Relaxed structures: I41/amd HfSiO4(110) on P41212 TeO2(101)

3 cells of HfSiO4(110) on 2 of TeO2(101), with [1-10] along [010]; the film is strained by +3.0% and +0.4% in the plane and −2.1% along its normal. The learned potential PET-MAD placed the film on the substrate, for up to three pairs of terminations. DFT then relaxed up to 6 Å on each side of the interface, with the rest of the substrate held and the rest of the film rigid, and the same atoms of each slab alone.

The strained slab of I41/amd HfSiO4(110) alone (24 Hf, 96 O and 24 Si atoms), relaxed in r2SCAN+rVV10:
144
Lattice="-9.5518 0 0 -4.7759 -8.9761 0 0 0 32" pbc="T T F"
O -5.17 -7.974 7.123
O -8.734 -7.613 7.125
O -9.946 -4.982 7.123
O -3.958 -4.621 7.125
O -5.17 -1.99 7.123
O -8.735 -1.629 7.125
Si -9.341 -6.297 7.9
Si -4.565 -3.305 7.9
Si -9.341 -0.313 7.9
Hf -4.565 -6.298 8.155
Hf -9.341 -3.306 8.155
Hf -4.565 -0.314 8.155
O -13.127 -8.305 8.841
O -10.331 -7.28 8.841
O -8.351 -5.313 8.841
O -5.555 -4.288 8.841
O -3.575 -2.321 8.841
O -0.779 -1.296 8.841
O -7.846 -8.873 9.502
O -6.061 -6.713 9.5
O -12.621 -5.881 9.502
O -10.837 -3.721 9.5
O -7.846 -2.89 9.502
O -6.061 -0.729 9.5
Hf -11.729 -7.793 10.316
Si -6.954 -7.793 10.341
Si -11.729 -4.801 10.341
Hf -6.953 -4.801 10.316
Si -6.954 -1.809 10.341
Hf -2.177 -1.809 10.316
O -6.087 -8.867 11.185
O -7.82 -6.718 11.184
O -10.863 -5.875 11.185
O -3.044 -3.726 11.184
O -6.087 -2.883 11.185
O -7.82 -0.734 11.184
O -10.2 -8.206 11.742
O -13.258 -7.38 11.742
O -5.424 -5.214 11.742
O -8.482 -4.388 11.742
O -10.2 -2.222 11.742
O -3.706 -1.396 11.742
Hf -9.341 -6.295 12.597
Si -4.564 -6.297 12.601
Si -9.34 -3.305 12.601
Hf -4.565 -3.303 12.597
Hf -9.341 -0.311 12.597
Si -4.564 -0.313 12.601
O -8.452 -8.223 13.446
O -5.452 -7.361 13.449
O -3.676 -5.231 13.446
O -10.228 -4.369 13.449
O -8.452 -2.239 13.446
O -5.452 -1.377 13.449
O -12.617 -8.857 14.019
O -10.84 -6.728 14.021
O -7.841 -5.865 14.019
O -6.064 -3.736 14.021
O -3.065 -2.873 14.019
O -1.289 -0.744 14.021
Si -11.73 -7.793 14.867
Hf -6.952 -7.795 14.87
Hf -11.728 -4.803 14.87
Si -6.954 -4.801 14.867
Hf -6.952 -1.811 14.87
Si -2.178 -1.809 14.867
O -10.862 -8.863 15.724
O -12.598 -6.723 15.722
O -6.086 -5.871 15.724
O -7.822 -3.73 15.722
O -10.862 -2.878 15.724
O -3.046 -0.738 15.722
O -5.433 -8.219 16.282
O -8.474 -7.366 16.279
O -10.209 -5.227 16.282
O -3.698 -4.374 16.279
O -5.433 -2.235 16.282
O -8.474 -1.382 16.279
Si -9.34 -6.297 17.138
Hf -4.565 -6.295 17.134
Hf -9.341 -3.303 17.134
Si -4.564 -3.305 17.138
Si -9.34 -0.313 17.138
Hf -4.565 -0.311 17.134
O -13.228 -8.223 17.983
O -10.228 -7.361 17.986
O -8.452 -5.231 17.983
O -5.452 -4.369 17.986
O -3.676 -2.239 17.983
O -10.228 -1.377 17.986
O -7.841 -8.857 18.556
O -6.064 -6.728 18.558
O -12.617 -5.865 18.556
O -10.84 -3.736 18.558
O -7.841 -2.873 18.556
O -6.064 -0.744 18.558
Hf -11.728 -7.795 19.407
Si -6.954 -7.793 19.403
Si -11.73 -4.801 19.403
Hf -6.952 -4.803 19.407
Si -6.954 -1.809 19.403
Hf -2.176 -1.811 19.407
O -6.098 -8.876 20.262
O -7.81 -6.711 20.261
O -10.874 -5.884 20.262
O -3.034 -3.719 20.261
O -6.098 -2.892 20.262
O -7.81 -0.727 20.261
O -10.201 -8.213 20.819
O -13.256 -7.374 20.818
O -5.425 -5.221 20.819
O -8.48 -4.382 20.818
O -10.201 -2.228 20.819
O -3.705 -1.39 20.818
Hf -9.342 -6.296 21.696
Si -4.565 -6.298 21.664
Si -9.341 -3.306 21.664
Hf -4.566 -3.304 21.696
Hf -9.342 -0.312 21.696
Si -4.565 -0.314 21.664
O -8.448 -8.213 22.509
O -5.459 -7.374 22.507
O -3.672 -5.221 22.509
O -10.235 -4.382 22.507
O -8.448 -2.229 22.509
O -5.459 -1.39 22.507
O -12.722 -8.771 23.166
O -10.742 -6.815 23.161
O -7.946 -5.779 23.166
O -5.966 -3.823 23.161
O -3.17 -2.787 23.166
O -1.19 -0.831 23.161
Hf -6.953 -7.792 23.844
Hf -11.729 -4.8 23.844
Hf -6.953 -1.808 23.844
Si -11.729 -7.793 24.112
Si -6.953 -4.801 24.112
Si -2.177 -1.809 24.112
O -12.315 -6.473 24.897
O -6.364 -6.121 24.895
O -7.539 -3.481 24.897
O -11.139 -3.129 24.895
O -2.763 -0.489 24.897
O -6.364 -0.137 24.895
